Relaxed structures from a DFT study of the asymmetric 70.5° tilt grain boundary about [110], (0 0 1)/(-2 2 1) in CsCl-type RuAl

They can include metastable forms and reference structures, such as a clean host or a free molecule. Learned potentials proposed many of the starting structures, and made any amorphous part.

A form of the boundary (96 Al and 96 Ru atoms), relaxed in r2SCAN:
192
Lattice="8.9491 0 -0.0068 0 8.9491 0.0056 -0.6435 -2.3338 32.4646" pbc="T T T"
Al 0.003 1.489 0.007
Al 2.955 1.515 0.001
Al 5.966 1.492 0
Al 0 4.475 0
Al 2.986 4.472 0
Al 5.938 4.498 0.001
Al 2.983 7.458 0
Al 5.969 7.455 0
Ru 1.493 -0.002 1.492
Ru 4.473 0.002 1.485
Ru 7.456 0.003 1.49
Ru 1.49 2.986 1.49
Ru 4.476 2.981 1.492
Ru 7.457 2.985 1.485
Ru 1.49 5.968 1.485
Ru 4.473 5.969 1.49
Ru 7.459 5.964 1.492
Al 0.019 1.474 2.983
Al 2.958 1.516 2.985
Al 5.971 1.487 2.967
Al 0.005 4.47 2.967
Al 3.002 4.457 2.983
Al 5.941 4.499 2.985
Al 5.985 7.44 2.983
Al -0.025 7.482 2.985
Al 2.988 7.453 2.967
Ru 4.458 0.018 4.438
Ru 7.441 3.001 4.438
Ru 1.475 5.984 4.438
Ru 1.521 -0.029 4.54
Ru 7.442 0.017 4.492
Ru 1.476 3 4.492
Ru 4.504 2.954 4.54
Ru 7.487 5.937 4.54
Ru 4.459 5.983 4.492
Al -0.066 1.559 5.83
Al 2.917 4.542 5.83
Al 5.9 7.525 5.83
Al 2.996 1.477 5.898
Al 5.979 4.46 5.898
Al 0.013 7.444 5.898
Al 6.023 1.435 6.037
Al 0.057 4.418 6.037
Al 3.04 7.401 6.037
Ru 1.377 0.113 7.343
Ru 4.36 3.096 7.343
Ru 7.343 6.079 7.343
Ru 7.58 -0.127 7.621
Ru 1.614 2.856 7.621
Ru 4.597 5.839 7.621
Al 8.13 2.308 8.337
Al 2.164 5.291 8.337
Al 5.147 8.274 8.337
Ru 5.672 1.783 8.743
Ru 8.655 4.766 8.743
Ru 2.689 7.749 8.743
Al 3.118 1.354 9.231
Al 6.101 4.337 9.231
Al 0.135 7.32 9.231
Ru 0.663 0.826 9.743
Ru 3.646 3.809 9.743
Ru 6.629 6.792 9.743
Al 7.157 0.299 10.309
Al 1.191 3.282 10.309
Al 4.174 6.265 10.309
Ru 4.629 -0.156 10.729
Ru 7.612 2.827 10.729
Ru 1.646 5.81 10.729
Al 2.15 -0.659 11.284
Al 5.133 2.324 11.284
Al 8.116 5.307 11.284
Ru 2.653 1.82 11.736
Ru 5.636 4.803 11.737
Ru 8.619 7.786 11.737
Al 0.155 1.335 12.27
Al 3.138 4.318 12.27
Al 6.121 7.301 12.27
Ru 6.622 0.833 12.753
Ru 0.656 3.816 12.753
Ru 3.639 6.799 12.753
Al 4.138 0.333 13.241
Al 7.121 3.316 13.241
Al 1.155 6.299 13.241
Ru 1.65 -0.16 13.754
Ru 4.633 2.823 13.754
Ru 7.616 5.806 13.754
Al 8.116 -0.66 14.234
Al 2.149 2.323 14.234
Al 5.132 5.306 14.234
Ru 8.61 1.829 14.75
Ru 2.644 4.812 14.75
Ru 5.627 7.795 14.75
Al 6.127 1.33 15.229
Al 0.161 4.313 15.229
Al 3.144 7.296 15.229
Ru 3.643 0.832 15.74
Ru 6.626 3.815 15.74
Ru 0.66 6.798 15.74
Al 1.157 0.335 16.233
Al 4.14 3.318 16.233
Al 7.123 6.301 16.233
Ru 7.621 -0.162 16.726
Ru 1.655 2.821 16.726
Ru 4.638 5.804 16.726
Al 5.137 -0.66 17.236
Al 8.12 2.323 17.236
Al 2.154 5.306 17.236
Ru 2.653 -1.159 17.716
Ru 5.636 1.824 17.716
Ru -0.33 4.807 17.716
Al 3.148 1.33 18.232
Al 6.131 4.313 18.232
Al 0.165 7.296 18.232
Ru 0.665 0.83 18.712
Ru 3.648 3.813 18.712
Ru 6.631 6.796 18.712
Al 7.126 0.336 19.225
Al 1.16 3.319 19.225
Al 4.143 6.302 19.225
Ru 4.642 -0.163 19.713
Ru 7.625 2.82 19.713
Ru 1.659 5.803 19.713
Al 2.16 -0.665 20.195
Al 5.143 2.318 20.195
Al 8.126 5.301 20.195
Ru -0.339 -1.151 20.729
Ru 2.644 1.833 20.729
Ru 5.627 4.816 20.729
Al 0.165 1.329 21.181
Al 3.148 4.312 21.181
Al 6.131 7.295 21.181
Ru 6.634 0.826 21.736
Ru 0.668 3.809 21.736
Ru 3.651 6.792 21.736
Al 4.107 0.371 22.156
Al 7.09 3.354 22.156
Al 1.124 6.337 22.156
Ru 1.651 -0.156 22.723
Ru 4.634 2.827 22.723
Ru 7.617 5.81 22.723
Al 8.145 -0.684 23.235
Al 2.179 2.299 23.235
Al 5.162 5.282 23.235
Ru 5.592 -1.113 23.723
Ru -0.374 1.87 23.723
Ru 2.609 4.853 23.723
Al 3.133 -1.638 24.128
Al 6.117 1.345 24.128
Al 0.151 4.328 24.128
Ru 3.683 0.796 24.844
Ru 6.666 3.779 24.844
Ru 0.7 6.762 24.844
Ru 0.937 0.556 25.123
Ru 3.92 3.54 25.123
Ru 6.903 6.523 25.123
Al 5.24 -0.765 26.429
Al 8.223 2.218 26.429
Al 2.257 5.201 26.429
Al 2.381 -0.889 26.636
Al 8.267 -0.808 26.568
Al 5.364 2.094 26.636
Al 2.301 2.175 26.568
Al 8.347 5.077 26.636
Al 5.284 5.158 26.568
Ru 0.794 0.699 27.926
Ru 3.777 3.682 27.926
Ru 6.76 6.665 27.926
Ru 3.822 0.653 27.974
Ru 6.806 0.652 28.028
Ru 0.84 3.635 28.028
Ru 6.805 3.636 27.974
Ru 0.839 6.619 27.974
Ru 3.823 6.618 28.028
Al 2.296 -0.804 29.482
Al 5.293 -0.818 29.499
Al 8.306 -0.846 29.48
Al 2.34 2.137 29.48
Al 5.279 2.179 29.482
Al 8.276 2.165 29.499
Al 2.31 5.149 29.499
Al 5.323 5.12 29.48
Al 8.262 5.162 29.482
Ru 0.821 0.672 30.973
Ru 3.808 0.667 30.975
Ru 6.79 0.668 30.981
Ru 0.824 3.651 30.981
Ru 3.804 3.655 30.973
Ru 6.791 3.65 30.975
Ru 0.825 6.633 30.975
Ru 3.807 6.634 30.981
Ru 6.787 6.638 30.973
Al 8.278 5.147 32.459

A form of the boundary (96 Al and 96 Ru atoms), relaxed in r2SCAN:
192
Lattice="8.9491 0 0.003 0 8.9491 -0.0031 -0.5395 -2.4328 32.4513" pbc="T T T"
Al 2.994 1.47 -0.002
Al 5.967 1.482 0.003
Al 8.948 1.485 0.003
Al 0 4.475 0
Al 5.968 4.477 0.004
Al 0.012 7.453 -0.003
Al 2.993 7.456 -0.003
Al 5.966 7.468 0.001
Ru 1.495 -0.004 1.505
Ru 4.466 -0.005 1.503
Ru 7.464 -0.004 1.493
Ru 1.492 2.971 1.486
Ru 4.467 2.98 1.485
Ru 7.463 2.981 1.493
Ru 1.495 5.976 1.486
Ru 4.467 5.98 1.491
Ru 7.463 5.971 1.488
Al 0.019 1.463 2.996
Al 2.964 1.488 2.994
Al 5.972 1.475 2.952
Al 0.013 4.461 2.961
Al 2.977 4.475 2.96
Al 5.954 4.5 2.95
Al -0.006 7.474 2.99
Al 2.981 7.481 3.01
Al 5.983 7.452 2.983
Ru 4.513 2.987 4.43
Ru 7.446 0.012 4.493
Ru 4.519 0.055 4.504
Ru 1.467 2.986 4.483
Ru 7.398 2.953 4.463
Ru 7.477 5.904 4.49
Ru 1.485 5.977 4.453
Ru 4.465 5.993 4.489
Ru 1.525 -0.03 4.677
Al 3.08 1.553 5.836
Al 8.837 1.571 5.84
Al 2.946 4.514 5.785
Al -0.033 7.369 5.848
Al 5.938 7.505 5.831
Al 5.99 4.432 5.866
Al 0.065 4.416 6.025
Al 3.07 7.376 6.12
Ru 5.959 1.5 6.229
Ru 4.367 3.116 7.32
Al 1.345 0.162 7.42
Ru 7.383 6.054 7.36
Ru 7.618 -0.166 7.574
Ru 1.662 2.83 7.582
Ru 4.682 5.763 7.616
Al 2.235 5.225 8.332
Al 5.192 8.243 8.321
Al 8.187 2.261 8.35
Ru 5.736 1.732 8.749
Ru 8.711 4.717 8.735
Ru 2.782 7.664 8.747
Al 3.192 1.271 9.226
Al 6.168 4.271 9.23
Al 0.231 7.261 9.232
Ru 0.738 0.755 9.715
Ru 6.689 6.745 9.744
Ru 3.725 3.73 9.753
Al 7.23 0.245 10.285
Al 1.262 3.21 10.295
Al 4.227 6.211 10.281
Ru 4.72 -0.209 10.742
Ru 7.675 2.766 10.731
Ru 1.706 5.728 10.734
Al 2.216 -0.717 11.249
Al 5.197 2.266 11.302
Al 8.182 5.241 11.278
Ru 2.73 1.759 11.742
Ru 5.702 4.753 11.728
Ru 8.676 7.71 11.734
Al 0.235 1.261 12.225
Al 3.207 4.253 12.268
Al 6.185 7.239 12.274
Ru 6.703 0.772 12.747
Ru 3.702 6.738 12.74
Ru 0.72 3.745 12.751
Al 4.211 0.27 13.24
Al 7.188 3.257 13.232
Al 1.223 6.233 13.232
Ru 1.717 -0.226 13.738
Ru 4.707 2.761 13.756
Ru 7.686 5.739 13.755
Al 8.185 -0.724 14.225
Al 2.222 2.256 14.225
Al 5.199 5.246 14.219
Ru 8.682 1.763 14.729
Ru 2.713 4.748 14.745
Ru 5.698 7.728 14.747
Al 6.2 1.262 15.222
Al 0.231 4.245 15.23
Al 3.213 7.233 15.217
Ru 3.712 0.766 15.736
Ru 6.694 3.752 15.731
Ru 0.728 6.733 15.732
Al 1.227 0.27 16.217
Al 4.21 3.253 16.225
Al 7.194 6.235 16.233
Ru 7.692 -0.228 16.718
Ru 1.726 2.753 16.72
Ru 4.708 5.739 16.715
Al 5.208 -0.728 17.234
Al 8.189 2.26 17.221
Al 2.22 5.243 17.229
Ru 2.723 -1.223 17.704
Ru 5.707 1.758 17.706
Ru -0.262 4.742 17.722
Al 3.222 1.259 18.232
Al 6.198 4.249 18.226
Al 0.236 7.229 18.225
Ru 0.735 0.766 18.696
Ru 3.714 3.744 18.694
Ru 6.703 6.731 18.712
Al 7.197 0.272 19.219
Al 1.233 3.248 19.218
Al 4.209 6.236 19.211
Ru 4.719 -0.233 19.71
Ru 7.701 2.76 19.7
Ru 1.718 5.733 19.703
Al 2.235 -0.734 20.177
Al 5.213 2.252 20.183
Al 8.185 5.245 20.226
Ru -0.256 -1.204 20.716
Ru 2.719 1.752 20.722
Ru 5.69 4.746 20.709
Al 3.223 4.24 21.149
Al 0.239 1.264 21.173
Al 6.204 7.222 21.201
Ru 6.715 0.778 21.716
Ru 0.746 3.739 21.72
Ru 3.701 6.714 21.708
Al 4.194 0.295 22.17
Al 7.158 3.295 22.156
Al 1.191 6.26 22.166
Ru 1.731 -0.239 22.707
Ru 4.695 2.776 22.698
Ru 7.682 5.75 22.735
Al 8.19 -0.756 23.219
Al 2.253 2.234 23.221
Al 5.229 5.234 23.224
Ru 5.639 -1.159 23.704
Ru -0.29 1.789 23.716
Ru 2.685 4.773 23.701
Al 3.228 -1.738 24.13
Al 6.186 1.28 24.119
Al 0.233 4.244 24.101
Ru 3.738 0.742 24.835
Ru 6.759 3.675 24.868
Ru 0.803 6.671 24.876
Al 7.076 6.343 25.031
Ru 1.038 0.452 25.09
Ru 4.053 3.39 25.13
Ru 2.462 5.005 26.221
Al 5.351 -0.871 26.33
Al 8.356 2.089 26.426
Al 2.483 -1 26.62
Al 8.454 -0.864 26.603
Al 2.431 2.073 26.585
Al -0.416 4.934 26.611
Al 5.341 4.953 26.615
Al 5.475 1.991 26.666
Ru 6.896 6.535 27.774
Ru 3.901 6.45 27.947
Ru 3.955 0.512 27.962
Ru 6.936 0.528 27.997
Ru 0.944 0.601 27.961
Ru 3.908 3.518 28.021
Ru 6.954 3.519 27.968
Ru 1.022 3.552 27.987
Ru 0.974 6.493 27.957
Al 5.439 -0.976 29.441
Al 8.427 -0.969 29.46
Al 2.437 -0.946 29.467
Al 2.466 2.005 29.5
Al 5.444 2.03 29.491
Al 8.408 2.044 29.49
Al 2.448 5.03 29.499
Al 5.457 5.018 29.457
Al 8.402 5.042 29.455
Ru 3.954 6.51 30.947
Ru 6.925 6.509 30.945
Ru 0.957 0.534 30.963
Ru 3.954 0.525 30.959
Ru 6.926 0.53 30.965
Ru 0.958 3.524 30.958
Ru 3.954 3.525 30.966
Ru 6.929 3.534 30.964
Ru 0.957 6.509 30.957
Al 2.452 2.029 32.447

A form of the boundary (93 Al and 93 Ru atoms), relaxed in r2SCAN:
186
Lattice="8.9491 0 0.0057 0 8.9491 -0.0059 -1.5278 1.5322 31.3761" pbc="T T T"
Al 1.486 1.49 -0.001
Al 4.474 1.493 0.004
Al 7.464 1.492 0.008
Al 7.486 4.448 0.003
Al 1.483 4.48 -0.001
Al 4.475 4.475 0
Al 1.505 7.436 -0.006
Al 4.495 7.435 -0.002
Al 7.483 7.438 0.003
Ru 0.01 2.982 1.5
Ru 2.982 2.992 1.499
Ru 5.959 2.978 1.485
Ru 0.004 5.977 1.496
Ru 2.984 5.965 1.497
Ru 5.968 5.969 1.488
Ru -0.003 8.942 1.503
Ru 2.982 8.945 1.475
Ru 5.965 8.943 1.497
Al 7.448 4.48 2.943
Al 1.525 1.458 2.963
Al 4.486 1.461 2.98
Al 7.408 1.473 2.979
Al 1.512 4.525 2.984
Al 4.468 4.483 2.974
Al 1.528 7.445 2.99
Al 4.457 7.473 2.959
Al 7.447 7.468 2.982
Ru 0.014 2.968 4.392
Ru 2.928 2.958 4.463
Ru 5.935 2.996 4.462
Ru -0.013 5.994 4.468
Ru 5.912 6.018 4.469
Ru 3 8.938 4.485
Ru 0.023 9.006 4.464
Ru 3.098 5.984 4.667
Ru 5.944 8.835 4.671
Al 7.519 1.515 5.795
Al 4.368 1.562 5.804
Al 1.469 4.408 5.796
Al 7.409 4.52 5.765
Al 1.425 7.566 5.802
Al 4.514 4.311 6.113
Al 7.621 7.419 6.111
Ru 1.492 1.489 6.196
Ru 5.153 6.776 6.706
Ru -0.11 3.091 7.28
Al 2.832 6.179 7.386
Al 5.75 9.097 7.384
Ru 3.141 8.79 7.504
Ru 6.179 2.754 7.554
Ru 0.227 5.75 7.553
Al 3.715 2.254 8.32
Al 6.684 5.246 8.277
Al 0.728 8.214 8.32
Ru 1.261 1.72 8.711
Ru 4.263 4.709 8.7
Ru 7.222 7.667 8.699
Al 7.669 1.25 9.187
Al 1.732 4.262 9.183
Al 4.694 7.237 9.275
Ru 5.217 0.755 9.707
Ru 8.201 3.73 9.711
Ru 2.226 6.716 9.709
Al 5.715 3.225 10.214
Al -0.244 6.216 10.211
Al 2.762 9.17 10.229
Ru 3.195 2.744 10.702
Ru 6.213 5.717 10.739
Ru 0.239 8.735 10.704
Al 3.711 5.229 11.21
Al 6.702 8.221 11.209
Al 0.723 2.259 11.262
Ru 7.199 1.759 11.697
Ru 1.223 4.733 11.692
Ru 4.219 7.712 11.734
Al 4.712 1.26 12.192
Al 7.697 4.234 12.239
Al 1.722 7.22 12.199
Ru 2.23 0.752 12.711
Ru 5.203 3.744 12.703
Ru 8.188 6.728 12.699
Al 2.719 3.246 13.188
Al 5.709 6.224 13.214
Al -0.261 9.209 13.193
Ru 0.24 2.742 13.725
Ru 3.214 5.729 13.706
Ru 6.2 8.72 13.705
Al 6.702 2.252 14.182
Al 0.732 5.231 14.174
Al 3.716 8.213 14.205
Ru 4.218 1.755 14.688
Ru 7.2 4.733 14.714
Ru 1.228 7.712 14.698
Al 1.737 1.245 15.191
Al 4.715 4.237 15.185
Al 7.695 7.22 15.173
Ru 2.23 3.739 15.679
Ru 5.212 6.722 15.699
Ru -0.754 9.705 15.683
Al -0.253 3.24 16.205
Al 2.727 6.223 16.193
Al 5.704 9.216 16.187
Ru 6.213 2.748 16.68
Ru 0.242 5.728 16.664
Ru 3.223 8.706 16.69
Al 3.726 2.248 17.173
Al 6.709 5.229 17.205
Al 0.739 8.209 17.196
Ru 1.241 1.74 17.673
Ru 4.227 4.731 17.672
Ru 7.201 7.719 17.653
Al 7.703 1.251 18.185
Al 1.733 4.237 18.164
Al 4.722 7.215 18.19
Ru -0.746 3.733 18.679
Ru 2.238 6.717 18.675
Ru 5.211 9.708 18.667
Al -0.255 6.226 19.139
Al 5.719 3.241 19.179
Al 2.73 9.201 19.187
Ru 3.222 2.749 19.644
Ru 6.219 5.728 19.686
Ru 0.243 8.702 19.682
Al 6.718 8.202 20.116
Al 0.74 2.239 20.169
Al 3.731 5.231 20.168
Ru 1.228 4.744 20.639
Ru 7.202 1.725 20.674
Ru 4.246 7.717 20.676
Al 4.679 1.291 21.149
Al 7.686 4.245 21.167
Al 1.726 7.235 21.164
Ru 5.216 3.745 21.669
Ru -0.76 6.731 21.667
Ru 2.225 9.705 21.671
Al 2.747 3.224 22.104
Al 5.709 6.199 22.195
Al -0.227 9.21 22.191
Ru 0.22 2.793 22.679
Ru 3.178 5.751 22.678
Ru 6.181 8.741 22.667
Al 6.713 2.247 23.058
Al 0.757 5.215 23.101
Al 3.726 8.206 23.058
Ru 7.215 4.711 23.825
Ru 1.262 7.706 23.824
Ru 4.301 1.671 23.874
Al 1.691 1.364 23.994
Al 4.609 4.282 23.993
Ru 7.552 7.37 24.099
Ru 2.289 3.685 24.672
Ru 5.949 8.971 25.182
Al -0.179 3.042 25.267
Al 2.927 6.15 25.265
Al 6.017 2.894 25.576
Al 0.033 5.941 25.613
Al 5.973 6.053 25.582
Al -0.078 8.945 25.583
Al 3.073 8.899 25.574
Ru 1.498 1.625 26.707
Ru 4.344 4.477 26.711
Ru 4.441 1.523 26.893
Ru 7.419 1.455 26.914
Ru 1.529 4.442 26.909
Ru 7.455 4.467 26.91
Ru 1.506 7.465 26.916
Ru 4.513 7.503 26.915
Ru 7.428 7.493 26.986
Al -0.006 2.992 28.396
Al 2.984 2.988 28.419
Al 5.914 3.015 28.388
Al 5.929 5.936 28.394
Al -0.006 5.981 28.435
Al 2.973 5.977 28.404
Al 0.033 8.988 28.399
Al 2.956 8.999 28.398
Al 5.917 9.003 28.416
Ru 1.477 1.517 29.881
Ru 4.46 1.515 29.903
Ru 7.445 1.519 29.875
Ru 1.473 4.492 29.89
Ru 4.457 4.495 29.882
Ru 7.438 4.484 29.882
Ru 1.483 7.482 29.893
Ru 4.459 7.468 29.879
Ru 7.432 7.479 29.878

A form of the boundary (95 Al and 95 Ru atoms), relaxed in r2SCAN:
190
Lattice="8.9491 0 -0.0024 0 8.9491 0.0043 1.9137 4.0612 31.962" pbc="T T T"
Al 1.487 0.014 -0.003
Al 4.475 0 0
Al 7.454 0.002 -0.002
Al 1.487 3.006 -0.001
Al 4.463 3.009 -0.001
Al 7.457 2.989 -0.001
Al 1.483 5.976 -0.001
Al 4.478 5.955 -0.001
Al 7.454 5.958 0
Ru 2.984 1.496 1.482
Ru 5.966 1.495 1.491
Ru 8.947 1.497 1.494
Ru 2.983 4.479 1.495
Ru 5.97 4.473 1.501
Ru 8.944 4.472 1.496
Ru 2.991 7.449 1.477
Ru 5.963 7.455 1.498
Ru 8.943 7.456 1.482
Al 1.499 8.94 2.934
Al 1.505 2.982 2.986
Al 4.454 2.984 2.984
Al 7.462 2.975 2.99
Al 1.49 5.978 2.963
Al 4.486 5.955 2.994
Al 7.456 5.987 2.987
Al 7.456 8.938 2.984
Al 4.467 8.952 2.962
Ru 2.948 1.43 4.487
Ru 5.939 1.47 4.461
Ru 8.987 1.454 4.457
Ru 2.953 4.516 4.506
Ru 5.978 4.46 4.535
Ru 8.972 4.501 4.463
Ru 2.984 7.461 4.488
Ru 5.926 7.486 4.511
Ru 9.006 7.493 4.488
Al 7.561 2.88 5.83
Al 4.335 2.975 5.753
Al 7.468 6.1 5.755
Al 1.451 3.026 5.943
Al 4.454 5.984 5.929
Al 7.414 8.99 5.944
Al 1.533 8.908 5.996
Al 1.61 5.977 6.087
Al 4.466 8.827 6.097
Ru 5.781 1.811 7.273
Ru 8.638 4.653 7.275
Ru 9.011 1.429 7.522
Ru 2.978 1.499 7.478
Ru 8.946 7.46 7.473
Al 6.002 4.444 7.586
Ru 3.424 4.186 7.796
Ru 6.252 7.027 7.788
Al 3.863 6.581 8.592
Al 1.146 3.418 8.706
Al 7.019 9.303 8.706
Ru 1.405 6.011 8.935
Ru 4.429 9.04 8.938
Ru 7.44 3.008 9.056
Al 1.888 8.556 9.241
Al 4.911 2.607 9.553
Al 7.839 5.537 9.554
Ru 2.495 1.975 10.045
Ru 5.395 5.053 9.954
Ru 8.47 7.953 10.038
Al 8.9 1.545 10.531
Al 2.954 4.53 10.525
Al 5.916 7.492 10.527
Ru 9.417 4.015 11.03
Ru 3.396 7.049 10.966
Ru 6.429 9.981 11.029
Al 6.905 3.543 11.508
Al 0.973 6.475 11.514
Al 3.973 9.47 11.519
Ru 1.447 9 11.913
Ru 4.42 3.026 11.997
Ru 7.419 6.026 12
Al 1.936 2.539 12.547
Al 4.917 5.527 12.465
Al 7.908 8.508 12.538
Ru 8.401 2.044 13.005
Ru 2.451 5.028 13.005
Ru 5.421 7.992 13.008
Al 8.906 4.527 13.505
Al 2.928 7.518 13.471
Al 5.918 10.49 13.5
Ru 6.411 4.038 13.985
Ru 9.407 7.011 13.993
Ru 3.435 9.987 13.996
Al 0.958 9.49 14.444
Al 3.935 3.524 14.481
Al 6.924 6.511 14.493
Ru 1.444 3.03 15.012
Ru 4.431 6.018 14.977
Ru 7.417 9.003 15
Al 7.902 2.547 15.479
Al 1.943 5.52 15.483
Al 4.93 8.501 15.489
Ru 5.427 2.038 15.98
Ru 8.412 5.022 15.993
Ru 2.442 8.003 15.968
Al 5.924 4.524 16.472
Al 8.911 7.506 16.478
Al 2.952 10.479 16.482
Ru 9.41 9.996 16.948
Ru 3.437 4.023 16.961
Ru 6.424 7.008 16.983
Al 9.897 3.536 17.517
Al 3.93 6.515 17.468
Al 6.92 9.501 17.48
Ru 7.419 3.039 17.965
Ru 1.447 6.014 17.967
Ru 4.443 8.988 17.976
Al 4.936 2.536 18.461
Al 7.926 5.508 18.49
Al 1.948 8.499 18.456
Ru 5.434 5.034 18.953
Ru 8.403 7.998 18.956
Ru 2.453 10.981 18.956
Al 2.946 4.517 19.422
Al 8.918 10.487 19.414
Al 5.937 7.498 19.495
Ru 9.407 4.026 20.048
Ru 3.435 7 19.961
Ru 6.434 10 19.964
Al 6.881 3.555 20.442
Al 9.882 6.551 20.446
Al 3.95 9.483 20.453
Ru 4.425 3.045 20.931
Ru 1.437 9.01 20.931
Ru 7.458 5.977 20.995
Al 4.938 5.533 21.434
Al 7.9 8.496 21.435
Al 1.954 11.481 21.43
Ru 2.384 5.073 21.923
Ru 8.359 11.051 21.916
Ru 5.459 7.973 22.007
Al 3.015 7.489 22.407
Al 5.943 10.418 22.408
Al 8.966 4.47 22.719
Ru 3.414 10.018 22.905
Ru 6.425 3.986 23.023
Ru 9.449 7.014 23.026
Al 3.835 3.723 23.255
Al 9.708 9.607 23.255
Al 6.991 6.445 23.369
Ru 4.602 5.999 24.172
Ru 7.43 8.839 24.164
Al 4.852 8.582 24.374
Ru 1.843 11.596 24.439
Ru 1.908 5.565 24.487
Ru 7.876 11.526 24.483
Ru 2.216 8.373 24.686
Ru 5.073 11.215 24.688
Al 6.388 4.199 25.863
Al 9.244 7.048 25.873
Al 3.44 4.035 26.016
Al 9.321 4.118 25.964
Al 6.4 7.041 26.031
Al 9.403 10 26.017
Al 3.293 10.145 26.131
Al 3.386 6.926 26.206
Al 6.519 10.05 26.207
Ru 4.929 5.539 27.45
Ru 4.876 8.566 27.426
Ru 1.848 5.532 27.473
Ru 7.87 5.564 27.473
Ru 1.882 8.524 27.498
Ru 7.901 8.509 27.455
Ru 1.867 11.572 27.504
Ru 4.915 11.555 27.5
Ru 7.906 11.596 27.474
Al 3.398 4.088 28.976
Al 6.387 4.074 28.998
Al 9.355 4.086 29.026
Al 3.398 7.039 28.974
Al 9.365 7.047 28.998
Al 6.368 7.07 28.966
Al 6.4 10.041 28.976
Al 9.349 10.044 28.974
Al 3.392 10.051 28.971
Ru 1.911 5.57 30.479
Ru 4.891 5.57 30.463
Ru 7.863 5.577 30.483
Ru 7.871 8.547 30.466
Ru 1.91 8.554 30.464
Ru 4.884 8.552 30.459
Ru 1.907 11.529 30.467
Ru 4.888 11.53 30.469
Ru 7.87 11.529 30.479
